Relaxed surfaces of Ni9O10 (P-1)

Miller indices refer to the conventional cell with roughly a = 5.1 Å, b = 5.9 Å, c = 6.6 Å, alpha = 102.8°, beta = 97.9°, gamma = 106.9°. A slab's termination, or an adsorbate's site, needn't be the most stable one. Unless it was free, the lattice is the bulk crystal's, which may come from another functional.

A (10-3) slab with NH3 added as an adsorbate (H3NNi72O80), relaxed in r2SCAN+U with the first 38 atoms held:
156
Lattice="5.848 0 0 -0.0891 29.1238 0 0 0 20.4983" pbc="T T F"
O 4.3 10.153 5.662
O 4.256 24.714 5.662
O 1.389 13.087 5.815
Ni 2.865 14.524 5.846
O 1.342 27.649 5.817
Ni 2.818 29.086 5.845
O 1.493 1.496 5.862
O 4.331 1.472 5.893
Ni 2.913 2.86 5.902
Ni 5.837 2.974 5.858
O 1.626 4.194 5.858
O 4.202 4.202 5.877
Ni 2.902 5.852 5.852
O 1.62 7.468 5.861
O 4.2 7.47 5.902
Ni 5.802 8.706 5.893
Ni 2.921 8.811 5.925
O 1.484 10.148 5.9
Ni 2.909 11.626 5.913
Ni 5.758 11.591 5.932
O 4.357 13.093 5.873
Ni 5.801 14.536 5.874
O 4.284 16.035 5.892
O 1.448 16.057 5.866
Ni 2.868 17.422 5.902
Ni 5.793 17.536 5.859
O 1.581 18.754 5.857
O 4.156 18.764 5.877
Ni 2.856 20.413 5.851
O 1.575 22.028 5.862
O 4.156 22.032 5.903
Ni 5.756 23.269 5.894
Ni 2.876 23.373 5.924
O 1.438 24.711 5.9
Ni 2.865 26.185 5.914
Ni 5.715 26.155 5.932
O 4.31 27.655 5.872
Ni 5.755 29.099 5.873
O 2.806 14.483 7.848
O 2.76 29.04 7.847
O 5.816 2.899 7.894
Ni 1.428 4.364 7.904
Ni 4.393 4.383 7.899
Ni 1.428 7.24 7.917
Ni 4.373 7.299 7.919
O 0.114 8.591 7.947
Ni 1.423 10.189 7.948
O 0.112 11.793 7.927
Ni 1.431 13.138 7.943
O 0.018 14.501 7.93
O 5.772 17.46 7.894
Ni 1.383 18.925 7.895
Ni 4.348 18.946 7.887
Ni 1.383 21.8 7.913
Ni 4.327 21.86 7.917
O 0.069 23.148 7.949
Ni 1.377 24.748 7.949
O 0.065 26.348 7.928
Ni 1.385 27.695 7.944
O -0.028 29.057 7.93
Ni 4.36 1.435 7.985
Ni 1.471 1.453 7.98
O 2.932 2.89 7.981
O 2.85 5.868 7.963
O 2.743 8.603 7.997
O 2.741 11.796 7.955
Ni 4.328 13.079 7.968
Ni 1.428 16.014 7.98
Ni 4.316 15.995 7.983
O 2.888 17.451 7.977
O 2.803 20.428 7.958
O 2.696 23.159 7.999
O 2.697 26.352 7.956
Ni 4.282 27.637 7.968
O 0.041 5.892 8.069
O -0.003 20.453 8.057
O 1.388 4.297 9.948
O 1.341 18.858 9.935
O 1.309 1.598 10.038
O 4.532 1.582 9.997
O 4.343 7.309 10.019
Ni 5.803 8.746 10.009
Ni 2.916 8.765 10.006
Ni 5.801 11.625 10.047
Ni 2.903 11.683 10.023
O 4.489 12.966 10.038
Ni -0.039 14.567 10.044
O 1.269 16.165 10.047
O 4.489 16.153 9.997
O 4.382 18.882 10.036
O 4.298 21.857 10.019
Ni 2.87 23.312 10.011
Ni 5.758 23.293 10.014
Ni 2.858 26.227 10.023
Ni 5.755 26.168 10.047
O 4.443 27.51 10.037
Ni -0.086 29.117 10.04
Ni -0.003 2.949 10.095
Ni 2.906 2.892 10.089
O 4.43 4.318 10.055
Ni -0.003 5.823 10.114
Ni 2.888 5.802 10.122
O 1.46 7.302 10.094
O 1.366 10.263 10.061
O 4.425 10.281 10.143
O 1.272 12.97 10.065
Ni -0.045 17.512 10.081
Ni 2.859 17.451 10.077
Ni -0.044 20.384 10.097
Ni 2.838 20.362 10.105
O 1.415 21.848 10.101
O 1.321 24.805 10.063
O 4.378 24.821 10.146
O 1.227 27.514 10.067
O 5.789 0.01 12.092
Ni 4.353 1.349 12.06
Ni 1.474 1.446 12.083
O 3.061 2.677 12.095
O 5.671 2.676 12.145
O 3.061 6.025 12.125
O 5.666 6.035 12.147
Ni 1.44 7.248 12.122
Ni 4.363 7.354 12.085
O 2.946 8.743 12.102
O 5.781 8.721 12.13
Ni 1.432 10.232 12.116
Ni 4.367 10.246 12.145
O 2.875 11.673 12.122
Ni 4.322 13.137 12.081
Ni 1.472 13.171 12.061
O 5.746 14.61 12.097
Ni 4.31 15.946 12.073
Ni 1.429 16.051 12.104
O 3.03 17.285 12.095
O 5.612 17.289 12.135
Ni 4.329 18.899 12.143
O 3.03 20.542 12.119
O 5.607 20.552 12.137
Ni 1.394 21.769 12.136
Ni 4.318 21.883 12.093
O 5.737 23.245 12.132
O 2.901 23.267 12.106
Ni 1.386 24.762 12.119
Ni 4.322 24.775 12.148
O 2.829 26.202 12.123
Ni 1.425 27.7 12.062
Ni 4.277 27.666 12.079
O -0.003 11.679 12.18
O -0.049 26.208 12.18
O 2.976 0.005 12.341
Ni 4.375 4.335 12.263
O 2.931 14.608 12.339
N 4.335 4.291 14.317
H 4.882 3.497 14.63
H 3.384 4.179 14.647
H 4.726 5.133 14.72

A (10-3) slab with NH3 added as an adsorbate (H3NNi72O80), relaxed in r2SCAN+U with the first 38 atoms held:
156
Lattice="5.848 0 0 -0.0891 29.1238 0 0 0 20.4983" pbc="T T F"
O 4.3 10.153 5.662
O 4.256 24.714 5.662
O 1.389 13.087 5.815
Ni 2.865 14.524 5.846
O 1.342 27.649 5.817
Ni 2.818 29.086 5.845
O 1.493 1.496 5.862
O 4.331 1.472 5.893
Ni 2.913 2.86 5.902
Ni 5.837 2.974 5.858
O 1.626 4.194 5.858
O 4.202 4.202 5.877
Ni 2.902 5.852 5.852
O 1.62 7.468 5.861
O 4.2 7.47 5.902
Ni 5.802 8.706 5.893
Ni 2.921 8.811 5.925
O 1.484 10.148 5.9
Ni 2.909 11.626 5.913
Ni 5.758 11.591 5.932
O 4.357 13.093 5.873
Ni 5.801 14.536 5.874
O 4.284 16.035 5.892
O 1.448 16.057 5.866
Ni 2.868 17.422 5.902
Ni 5.793 17.536 5.859
O 1.581 18.754 5.857
O 4.156 18.764 5.877
Ni 2.856 20.413 5.851
O 1.575 22.028 5.862
O 4.156 22.032 5.903
Ni 5.756 23.269 5.894
Ni 2.876 23.373 5.924
O 1.438 24.711 5.9
Ni 2.865 26.185 5.914
Ni 5.715 26.155 5.932
O 4.31 27.655 5.872
Ni 5.755 29.099 5.873
O 2.806 14.482 7.848
O 2.761 29.04 7.847
O 5.816 2.896 7.893
Ni 1.427 4.365 7.896
Ni 4.392 4.386 7.89
Ni 1.427 7.241 7.921
Ni 4.373 7.302 7.923
O 0.113 11.791 7.926
Ni 1.431 13.136 7.944
O 0.017 14.501 7.931
O 5.772 17.461 7.894
Ni 1.383 18.926 7.896
Ni 4.348 18.947 7.888
Ni 1.383 21.802 7.914
Ni 4.328 21.862 7.918
O 0.07 23.151 7.95
Ni 1.377 24.75 7.95
O 0.066 26.351 7.929
Ni 1.386 27.696 7.945
O -0.027 29.059 7.931
Ni 1.472 1.45 7.977
Ni 4.361 1.432 7.983
O 2.932 2.886 7.975
O 2.846 5.869 7.961
O 0.116 8.588 7.953
O 2.739 8.598 8.004
Ni 1.422 10.187 7.952
O 2.742 11.793 7.955
Ni 4.328 13.077 7.968
Ni 1.428 16.014 7.98
Ni 4.317 15.995 7.984
O 2.888 17.451 7.977
O 2.805 20.43 7.959
O 2.697 23.161 7.999
O 2.697 26.353 7.957
Ni 4.283 27.638 7.968
O 0.045 5.895 8.063
O -0.002 20.455 8.059
O 1.385 4.289 9.936
O 1.342 18.86 9.937
Ni 0.005 -0.002 10.044
O 1.315 1.595 10.044
O 4.533 1.586 9.996
O 4.43 4.314 10.024
O 4.343 7.3 10.02
Ni 5.808 8.736 10.026
Ni 2.91 8.754 10.021
Ni 5.802 11.619 10.048
Ni 2.904 11.677 10.025
O 4.49 12.961 10.038
Ni -0.038 14.564 10.044
O 1.27 16.165 10.047
O 4.491 16.152 9.998
O 4.382 18.883 10.036
O 4.3 21.861 10.019
Ni 2.871 23.317 10.012
Ni 5.76 23.299 10.016
Ni 2.859 26.235 10.026
O 4.445 27.518 10.04
Ni 0.001 2.944 10.077
Ni 2.903 2.887 10.075
Ni 0.007 5.829 10.106
Ni 2.875 5.81 10.109
O 1.457 7.295 10.142
O 1.366 10.258 10.064
O 4.428 10.275 10.137
O 1.273 12.966 10.064
Ni -0.044 17.513 10.082
Ni 2.859 17.452 10.078
Ni -0.043 20.387 10.098
Ni 2.839 20.365 10.107
O 1.417 21.853 10.102
O 1.321 24.812 10.065
O 4.38 24.83 10.149
Ni 5.756 26.176 10.051
O 1.228 27.521 10.069
O 5.793 0.033 12.096
Ni 4.357 1.37 12.07
Ni 1.475 1.474 12.096
O 3.077 2.711 12.099
O 5.659 2.713 12.139
Ni 4.379 4.329 12.121
O 3.096 5.957 12.105
O 5.637 5.975 12.132
Ni 4.363 7.324 12.082
O 2.966 8.74 12.108
O 5.762 8.715 12.14
Ni 1.433 10.213 12.113
Ni 4.37 10.236 12.139
O 2.873 11.667 12.123
Ni 4.324 13.13 12.079
Ni 1.474 13.165 12.059
O 5.747 14.607 12.096
Ni 4.311 15.944 12.072
Ni 1.431 16.048 12.104
O 3.031 17.285 12.097
O 5.614 17.287 12.136
Ni 4.33 18.9 12.143
O 3.032 20.547 12.119
O 5.609 20.557 12.138
Ni 1.397 21.776 12.136
Ni 4.32 21.889 12.094
O 2.902 23.276 12.106
O 5.739 23.253 12.133
Ni 1.389 24.773 12.121
O 2.832 26.216 12.125
Ni 1.429 27.717 12.063
Ni 4.279 27.683 12.082
Ni 1.442 7.227 12.246
O 0.001 11.672 12.181
Ni 4.324 24.785 12.15
O -0.047 26.222 12.182
O 2.977 0.032 12.34
O 2.933 14.605 12.339
N 1.507 6.99 14.312
H 1.865 6.045 14.403
H 0.595 7.025 14.751
H 2.127 7.618 14.809

A (10-3) slab with NH3 added as an adsorbate (H3NNi72O80), relaxed in r2SCAN+U with the first 38 atoms held:
156
Lattice="5.848 0 0 -0.0891 29.1238 0 0 0 20.4983" pbc="T T F"
O 4.3 10.153 5.662
O 4.256 24.714 5.662
O 1.389 13.087 5.815
Ni 2.865 14.524 5.846
O 1.342 27.649 5.817
Ni 2.818 29.086 5.845
O 1.493 1.496 5.862
O 4.331 1.472 5.893
Ni 2.913 2.86 5.902
Ni 5.837 2.974 5.858
O 1.626 4.194 5.858
O 4.202 4.202 5.877
Ni 2.902 5.852 5.852
O 1.62 7.468 5.861
O 4.2 7.47 5.902
Ni 5.802 8.706 5.893
Ni 2.921 8.811 5.925
O 1.484 10.148 5.9
Ni 2.909 11.626 5.913
Ni 5.758 11.591 5.932
O 4.357 13.093 5.873
Ni 5.801 14.536 5.874
O 4.284 16.035 5.892
O 1.448 16.057 5.866
Ni 2.868 17.422 5.902
Ni 5.793 17.536 5.859
O 1.581 18.754 5.857
O 4.156 18.764 5.877
Ni 2.856 20.413 5.851
O 1.575 22.028 5.862
O 4.156 22.032 5.903
Ni 5.756 23.269 5.894
Ni 2.876 23.373 5.924
O 1.438 24.711 5.9
Ni 2.865 26.185 5.914
Ni 5.715 26.155 5.932
O 4.31 27.655 5.872
Ni 5.755 29.099 5.873
O 2.806 14.48 7.849
O 2.761 29.043 7.848
O 5.816 2.898 7.894
Ni 1.428 4.364 7.896
Ni 4.393 4.385 7.888
Ni 1.429 7.239 7.913
Ni 4.374 7.3 7.917
O 0.116 8.588 7.949
Ni 1.424 10.189 7.949
O 0.114 11.789 7.926
Ni 1.433 13.135 7.945
O 0.02 14.499 7.933
O 5.772 17.459 7.894
Ni 1.381 18.924 7.897
Ni 4.346 18.943 7.889
Ni 1.381 21.803 7.913
Ni 4.326 21.862 7.918
O 0.068 23.152 7.949
Ni 1.376 24.751 7.949
O 0.065 26.353 7.928
Ni 1.385 27.698 7.945
O -0.027 29.062 7.931
Ni 4.361 1.434 7.983
Ni 1.472 1.452 7.979
O 2.932 2.888 7.977
O 2.851 5.866 7.958
O 2.743 8.598 7.999
O 2.745 11.792 7.955
Ni 4.331 13.078 7.97
Ni 1.426 16.013 7.991
Ni 4.316 15.995 7.987
O 2.885 17.449 7.978
O 2.802 20.432 7.958
O 2.696 23.163 7.999
O 2.696 26.355 7.957
Ni 4.283 27.64 7.968
O 0.043 5.892 8.058
O -0.003 20.457 8.059
O 1.386 4.295 9.936
O 1.34 18.866 9.939
Ni 0.005 0.002 10.045
O 1.314 1.6 10.047
O 4.534 1.59 9.997
O 4.428 4.32 10.037
O 4.346 7.297 10.018
Ni 5.807 8.736 10.014
Ni 2.918 8.754 10.011
Ni 5.807 11.613 10.048
Ni 2.91 11.672 10.024
O 4.497 12.954 10.037
O 4.485 16.148 10.001
O 4.377 18.885 10.025
O 4.296 21.865 10.019
Ni 2.868 23.321 10.01
Ni 5.756 23.303 10.014
Ni 2.857 26.239 10.026
O 4.444 27.523 10.04
Ni 0.001 2.949 10.081
Ni 2.904 2.889 10.078
Ni 0.002 5.824 10.098
Ni 2.884 5.803 10.106
O 1.462 7.289 10.1
O 1.371 10.249 10.062
O 4.431 10.266 10.145
O 1.278 12.961 10.066
Ni -0.032 14.567 10.056
O 1.26 16.166 10.073
Ni 2.846 17.445 10.084
Ni -0.047 17.512 10.09
Ni -0.047 20.388 10.097
Ni 2.833 20.367 10.103
O 1.412 21.858 10.099
O 1.318 24.817 10.064
O 4.377 24.836 10.148
Ni 5.754 26.181 10.05
O 1.226 27.525 10.069
O 5.791 0.042 12.097
Ni 4.355 1.38 12.072
Ni 1.474 1.485 12.103
O 3.075 2.72 12.096
O 5.657 2.723 12.137
Ni 4.375 4.338 12.143
O 3.076 5.984 12.119
O 5.654 5.993 12.138
Ni 1.442 7.213 12.134
Ni 4.366 7.325 12.092
O 2.951 8.711 12.105
O 5.785 8.687 12.132
Ni 1.439 10.212 12.118
Ni 4.375 10.223 12.145
O 2.882 11.65 12.122
Ni 4.338 13.115 12.081
Ni 1.488 13.171 12.05
O 5.733 14.592 12.103
Ni 4.297 15.941 12.059
O 3.031 17.298 12.092
O 5.575 17.31 12.133
Ni 4.315 18.908 12.124
O 3.024 20.556 12.121
O 5.602 20.566 12.14
Ni 1.39 21.786 12.13
Ni 4.314 21.898 12.091
O 2.898 23.284 12.106
O 5.734 23.26 12.133
Ni 1.385 24.782 12.12
Ni 4.321 24.794 12.149
O 2.829 26.224 12.125
Ni 1.427 27.725 12.063
Ni 4.277 27.692 12.082
O 0.009 11.657 12.181
Ni 1.399 16.076 12.241
O -0.05 26.229 12.181
O 2.976 0.039 12.338
O 2.964 14.564 12.358
N 1.413 16.176 14.314
H 2.15 15.566 14.647
H 1.623 17.131 14.58
H 0.539 15.903 14.746

A (10-3) slab with NH3 added as an adsorbate (H3NNi72O80, net moment 2 μB), relaxed in r2SCAN+U with the first 38 atoms held:
156
Lattice="5.848 0 0 -0.0891 29.1238 0 0 0 20.4983" pbc="T T F"
O 4.3 10.153 5.662
O 4.256 24.714 5.662
O 1.389 13.087 5.815
Ni 2.865 14.524 5.846
O 1.342 27.649 5.817
Ni 2.818 29.086 5.845
O 1.493 1.496 5.862
O 4.331 1.472 5.893
Ni 2.913 2.86 5.902
Ni 5.837 2.974 5.858
O 1.626 4.194 5.858
O 4.202 4.202 5.877
Ni 2.902 5.852 5.852
O 1.62 7.468 5.861
O 4.2 7.47 5.902
Ni 5.802 8.706 5.893
Ni 2.921 8.811 5.925
O 1.484 10.148 5.9
Ni 2.909 11.626 5.913
Ni 5.758 11.591 5.932
O 4.357 13.093 5.873
Ni 5.801 14.536 5.874
O 4.284 16.035 5.892
O 1.448 16.057 5.866
Ni 2.868 17.422 5.902
Ni 5.793 17.536 5.859
O 1.581 18.754 5.857
O 4.156 18.764 5.877
Ni 2.856 20.413 5.851
O 1.575 22.028 5.862
O 4.156 22.032 5.903
Ni 5.756 23.269 5.894
Ni 2.876 23.373 5.924
O 1.438 24.711 5.9
Ni 2.865 26.185 5.914
Ni 5.715 26.155 5.932
O 4.31 27.655 5.872
Ni 5.755 29.099 5.873
O 2.811 14.487 7.847
O 2.753 29.042 7.848
O 5.805 2.897 7.897
Ni 1.426 4.362 7.897
Ni 4.39 4.389 7.89
Ni 1.436 7.241 7.921
Ni 4.384 7.303 7.933
O 0.119 11.795 7.924
Ni 1.437 13.139 7.944
O 0.021 14.506 7.928
O 5.773 17.464 7.893
Ni 1.383 18.926 7.894
Ni 4.348 18.946 7.887
Ni 1.381 21.801 7.913
Ni 4.325 21.86 7.917
O 0.066 23.15 7.949
Ni 1.372 24.746 7.949
O 0.059 26.349 7.928
Ni 1.378 27.694 7.944
O -0.035 29.057 7.929
Ni 1.461 1.449 7.977
Ni 4.352 1.429 7.979
O 2.929 2.887 7.976
O 2.858 5.86 7.966
O 0.126 8.586 7.955
O 2.756 8.597 8.005
Ni 1.432 10.193 7.954
O 2.75 11.797 7.952
Ni 4.335 13.081 7.968
Ni 1.43 16.016 7.98
Ni 4.319 15.996 7.984
O 2.89 17.455 7.976
O 2.801 20.433 7.957
O 2.694 23.163 7.999
O 2.689 26.353 7.956
Ni 4.274 27.634 7.966
O 0.038 5.883 8.068
O -0.004 20.458 8.057
O 1.373 4.266 9.934
O 1.343 18.866 9.934
O 1.274 1.585 10.045
O 4.498 1.571 9.994
Ni -0.015 8.752 10.038
Ni 2.953 8.77 10.019
O 1.388 10.274 10.047
Ni -0.028 11.632 10.049
Ni 2.922 11.689 10.027
O 4.505 12.973 10.031
Ni -0.031 14.574 10.044
O 1.274 16.173 10.044
O 4.494 16.161 9.996
O 4.381 18.891 10.032
O 4.293 21.861 10.019
Ni 2.863 23.311 10.011
Ni 5.751 23.293 10.014
Ni 2.843 26.225 10.024
Ni 5.741 26.168 10.046
O 4.427 27.507 10.038
Ni 5.735 29.109 10.037
Ni 2.874 2.87 10.065
Ni 5.818 2.936 10.089
O 4.42 4.303 10.114
Ni 0.036 5.799 10.096
Ni 2.9 5.813 10.117
O 1.485 7.293 10.098
O 4.394 7.283 10.064
O 4.449 10.28 10.149
O 1.287 12.981 10.058
Ni -0.042 17.518 10.08
Ni 2.862 17.456 10.076
Ni -0.047 20.386 10.097
Ni 2.835 20.362 10.105
O 1.41 21.853 10.102
O 1.308 24.811 10.064
O 4.368 24.824 10.147
O 1.21 27.516 10.068
O 5.743 0.025 12.093
Ni 4.293 1.34 12.054
Ni 1.408 1.433 12.096
O 2.985 2.648 12.08
O 5.568 2.704 12.138
O 3.055 5.911 12.107
Ni 1.542 7.335 12.132
Ni 4.402 7.354 12.146
O 0.03 8.773 12.15
O 2.941 8.812 12.105
Ni 1.461 10.253 12.127
O 2.905 11.703 12.116
Ni 1.491 13.183 12.056
Ni 4.34 13.151 12.081
O 5.756 14.63 12.094
Ni 4.318 15.958 12.072
Ni 1.436 16.061 12.105
O 3.035 17.296 12.093
O 5.619 17.303 12.131
Ni 4.329 18.901 12.144
O 3.025 20.546 12.119
O 5.603 20.558 12.137
Ni 1.389 21.769 12.136
Ni 4.312 21.886 12.093
O 2.892 23.271 12.106
O 5.73 23.252 12.132
Ni 1.372 24.757 12.121
Ni 4.309 24.773 12.15
O 2.812 26.202 12.124
Ni 1.399 27.688 12.062
Ni 4.251 27.659 12.083
Ni 4.183 4.279 12.206
O 0.065 5.945 12.18
Ni 4.404 10.257 12.154
O 0.011 11.712 12.171
O -0.066 26.213 12.181
O 2.934 0 12.337
O 2.941 14.627 12.337
H 0.376 5.248 12.773
N 4.147 4.356 14.096
H 3.275 4.828 14.339
H 4.018 3.397 14.42

A (10-3) slab with NH3 added as an adsorbate (H3NNi72O80, net moment 2 μB), relaxed in r2SCAN+U with the first 38 atoms held:
156
Lattice="5.848 0 0 -0.0891 29.1238 0 0 0 20.4983" pbc="T T F"
O 4.3 10.153 5.662
O 4.256 24.714 5.662
O 1.389 13.087 5.815
Ni 2.865 14.524 5.846
O 1.342 27.649 5.817
Ni 2.818 29.086 5.845
O 1.493 1.496 5.862
O 4.331 1.472 5.893
Ni 2.913 2.86 5.902
Ni 5.837 2.974 5.858
O 1.626 4.194 5.858
O 4.202 4.202 5.877
Ni 2.902 5.852 5.852
O 1.62 7.468 5.861
O 4.2 7.47 5.902
Ni 5.802 8.706 5.893
Ni 2.921 8.811 5.925
O 1.484 10.148 5.9
Ni 2.909 11.626 5.913
Ni 5.758 11.591 5.932
O 4.357 13.093 5.873
Ni 5.801 14.536 5.874
O 4.284 16.035 5.892
O 1.448 16.057 5.866
Ni 2.868 17.422 5.902
Ni 5.793 17.536 5.859
O 1.581 18.754 5.857
O 4.156 18.764 5.877
Ni 2.856 20.413 5.851
O 1.575 22.028 5.862
O 4.156 22.032 5.903
Ni 5.756 23.269 5.894
Ni 2.876 23.373 5.924
O 1.438 24.711 5.9
Ni 2.865 26.185 5.914
Ni 5.715 26.155 5.932
O 4.31 27.655 5.872
Ni 5.755 29.099 5.873
O 2.807 14.482 7.849
O 2.761 29.042 7.847
O 5.817 2.896 7.893
Ni 1.428 4.364 7.894
Ni 4.394 4.385 7.888
Ni 1.428 7.241 7.915
Ni 4.373 7.302 7.919
O 0.114 11.79 7.93
Ni 1.432 13.134 7.947
O 0.018 14.501 7.93
O 5.772 17.461 7.894
Ni 1.382 18.927 7.895
Ni 4.348 18.948 7.887
Ni 1.383 21.803 7.913
Ni 4.327 21.864 7.918
O 0.069 23.151 7.95
O 0.066 26.351 7.929
Ni 1.386 27.697 7.945
O -0.027 29.06 7.931
Ni 4.361 1.433 7.983
Ni 1.473 1.451 7.979
O 2.933 2.887 7.976
O 2.849 5.867 7.956
O 0.116 8.591 7.952
O 2.741 8.602 8.002
Ni 1.423 10.188 7.958
O 2.742 11.791 7.96
Ni 4.329 13.074 7.969
Ni 1.428 16.013 7.98
Ni 4.316 15.995 7.983
O 2.888 17.452 7.977
O 2.803 20.432 7.958
O 2.696 23.163 7.998
Ni 1.377 24.751 7.95
O 2.697 26.354 7.957
Ni 4.283 27.639 7.969
O 0.043 5.893 8.055
O -0.003 20.457 8.059
O 1.387 4.292 9.932
O 1.341 18.862 9.934
Ni 0.005 0.001 10.045
O 1.314 1.598 10.046
O 4.534 1.586 9.997
O 4.429 4.317 10.032
O 4.343 7.297 10.012
Ni 5.808 8.74 10.023
Ni 2.912 8.757 10.02
Ni 2.9 11.671 10.036
O 4.493 12.958 10.03
Ni -0.038 14.566 10.042
O 1.27 16.168 10.046
O 4.49 16.156 9.998
O 4.382 18.887 10.035
O 4.298 21.864 10.019
Ni 2.87 23.321 10.012
Ni 5.759 23.302 10.015
Ni 2.859 26.237 10.026
O 4.445 27.521 10.04
Ni 0.001 2.947 10.08
Ni 2.903 2.887 10.077
Ni 0.002 5.821 10.096
Ni 2.883 5.801 10.102
O 1.46 7.288 10.099
O 1.364 10.253 10.101
O 4.427 10.271 10.142
Ni 5.807 11.616 10.059
O 1.274 12.968 10.069
Ni -0.045 17.516 10.079
Ni 2.859 17.456 10.076
Ni -0.044 20.39 10.098
Ni 2.837 20.37 10.106
O 1.415 21.856 10.102
O 1.322 24.815 10.065
O 4.381 24.833 10.148
Ni 5.756 26.179 10.051
O 1.228 27.523 10.069
O 5.792 0.039 12.096
Ni 4.355 1.377 12.071
Ni 1.474 1.482 12.102
O 3.075 2.716 12.095
O 5.656 2.72 12.135
Ni 4.374 4.337 12.14
O 3.068 5.971 12.115
O 5.66 5.982 12.138
Ni 1.44 7.2 12.123
Ni 4.363 7.313 12.084
O 2.97 8.692 12.105
O 5.758 8.671 12.14
Ni 4.366 10.224 12.123
O 2.893 11.687 12.125
Ni 4.321 13.146 12.068
Ni 1.475 13.172 12.053
O 5.747 14.619 12.097
Ni 4.31 15.953 12.071
Ni 1.428 16.059 12.101
O 3.03 17.293 12.095
O 5.612 17.297 12.134
Ni 4.328 18.907 12.141
O 3.029 20.553 12.118
O 5.606 20.562 12.138
Ni 1.394 21.781 12.136
Ni 4.318 21.894 12.093
O 2.901 23.28 12.106
O 5.736 23.257 12.133
Ni 1.388 24.778 12.121
O 2.831 26.221 12.125
Ni 1.427 27.722 12.064
Ni 4.277 27.689 12.083
Ni 1.434 10.22 12.247
O -0.031 11.703 12.187
Ni 4.323 24.791 12.151
O -0.048 26.226 12.181
O 2.975 0.036 12.338
O 2.927 14.613 12.342
N 1.397 10.16 14.301
H 0.965 9.3 14.617
H 0.83 10.944 14.605
H 2.31 10.244 14.731

A (10-3) slab with NH3 added as an adsorbate (H3NNi72O80), relaxed in r2SCAN+U with the first 38 atoms held:
156
Lattice="5.848 0 0 -0.0891 29.1238 0 0 0 20.4983" pbc="T T F"
O 4.3 10.153 5.662
O 4.256 24.714 5.662
O 1.389 13.087 5.815
Ni 2.865 14.524 5.846
O 1.342 27.649 5.817
Ni 2.818 29.086 5.845
O 1.493 1.496 5.862
O 4.331 1.472 5.893
Ni 2.913 2.86 5.902
Ni 5.837 2.974 5.858
O 1.626 4.194 5.858
O 4.202 4.202 5.877
Ni 2.902 5.852 5.852
O 1.62 7.468 5.861
O 4.2 7.47 5.902
Ni 5.802 8.706 5.893
Ni 2.921 8.811 5.925
O 1.484 10.148 5.9
Ni 2.909 11.626 5.913
Ni 5.758 11.591 5.932
O 4.357 13.093 5.873
Ni 5.801 14.536 5.874
O 4.284 16.035 5.892
O 1.448 16.057 5.866
Ni 2.868 17.422 5.902
Ni 5.793 17.536 5.859
O 1.581 18.754 5.857
O 4.156 18.764 5.877
Ni 2.856 20.413 5.851
O 1.575 22.028 5.862
O 4.156 22.032 5.903
Ni 5.756 23.269 5.894
Ni 2.876 23.373 5.924
O 1.438 24.711 5.9
Ni 2.865 26.185 5.914
Ni 5.715 26.155 5.932
O 4.31 27.655 5.872
Ni 5.755 29.099 5.873
O 2.806 14.483 7.848
O 2.76 29.04 7.848
O 5.817 2.898 7.896
Ni 1.428 4.364 7.903
Ni 4.393 4.384 7.898
Ni 1.428 7.24 7.918
Ni 4.373 7.299 7.919
O 0.114 8.59 7.947
Ni 1.423 10.189 7.948
O 0.112 11.793 7.927
Ni 1.431 13.138 7.943
O 0.017 14.501 7.93
O 5.772 17.46 7.894
Ni 1.383 18.925 7.895
Ni 4.348 18.946 7.888
Ni 1.383 21.8 7.913
Ni 4.327 21.86 7.917
O 0.069 23.148 7.949
Ni 1.377 24.748 7.949
O 0.066 26.348 7.928
Ni 1.385 27.695 7.944
O -0.028 29.058 7.93
Ni 4.36 1.436 7.986
Ni 1.471 1.453 7.98
O 2.933 2.889 7.981
O 2.849 5.869 7.962
O 2.742 8.602 7.997
O 2.742 11.796 7.955
Ni 4.328 13.079 7.968
Ni 1.428 16.014 7.98
Ni 4.316 15.995 7.983
O 2.888 17.451 7.977
O 2.804 20.428 7.958
O 2.696 23.16 7.999
O 2.697 26.352 7.956
Ni 4.282 27.638 7.968
O 0.042 5.893 8.069
O -0.003 20.453 8.058
O 1.389 4.299 9.947
O 1.342 18.858 9.935
O 1.309 1.598 10.04
O 4.531 1.581 9.998
O 4.343 7.309 10.02
Ni 5.803 8.746 10.009
Ni 2.916 8.764 10.006
Ni 5.801 11.624 10.047
Ni 2.903 11.683 10.023
O 4.489 12.966 10.038
Ni -0.04 14.567 10.044
O 1.269 16.164 10.047
O 4.489 16.153 9.998
O 4.383 18.883 10.036
O 4.298 21.857 10.018
Ni 2.87 23.312 10.011
Ni 5.759 23.293 10.014
Ni 2.858 26.227 10.023
Ni 5.755 26.169 10.047
O 4.444 27.51 10.038
Ni -0.086 29.118 10.04
Ni -0.003 2.949 10.095
Ni 2.906 2.893 10.089
O 4.43 4.317 10.055
Ni -0.003 5.824 10.113
Ni 2.887 5.802 10.122
O 1.46 7.301 10.094
O 1.365 10.262 10.061
O 4.426 10.281 10.143
O 1.272 12.97 10.065
Ni -0.044 17.512 10.081
Ni 2.859 17.451 10.077
Ni -0.044 20.384 10.097
Ni 2.838 20.363 10.105
O 1.415 21.848 10.101
O 1.321 24.806 10.063
O 4.38 24.822 10.146
O 1.227 27.514 10.067
O 5.79 0.013 12.093
Ni 1.476 1.446 12.084
Ni 4.354 1.351 12.062
O 3.062 2.678 12.1
O 5.671 2.68 12.143
O 3.062 6.025 12.124
O 5.665 6.035 12.144
Ni 1.44 7.247 12.123
Ni 4.363 7.353 12.087
O 2.947 8.742 12.102
O 5.78 8.72 12.131
Ni 1.432 10.23 12.116
Ni 4.367 10.245 12.145
O 2.875 11.673 12.122
Ni 4.322 13.136 12.081
Ni 1.472 13.169 12.06
O 5.746 14.61 12.097
Ni 4.31 15.945 12.073
Ni 1.429 16.05 12.104
O 3.03 17.285 12.095
O 5.612 17.289 12.135
Ni 4.329 18.898 12.143
O 3.03 20.542 12.118
O 5.607 20.552 12.137
Ni 1.395 21.769 12.135
Ni 4.318 21.883 12.093
O 5.737 23.245 12.132
O 2.901 23.267 12.106
Ni 1.387 24.762 12.119
Ni 4.322 24.776 12.148
O 2.83 26.202 12.124
Ni 1.426 27.7 12.061
Ni 4.278 27.666 12.08
O -0.003 11.678 12.18
O -0.048 26.208 12.181
O 2.978 0.005 12.342
Ni 4.372 4.339 12.26
O 2.931 14.607 12.338
N 4.384 4.262 14.313
H 5.156 3.654 14.564
H 3.523 3.845 14.648
H 4.513 5.159 14.763
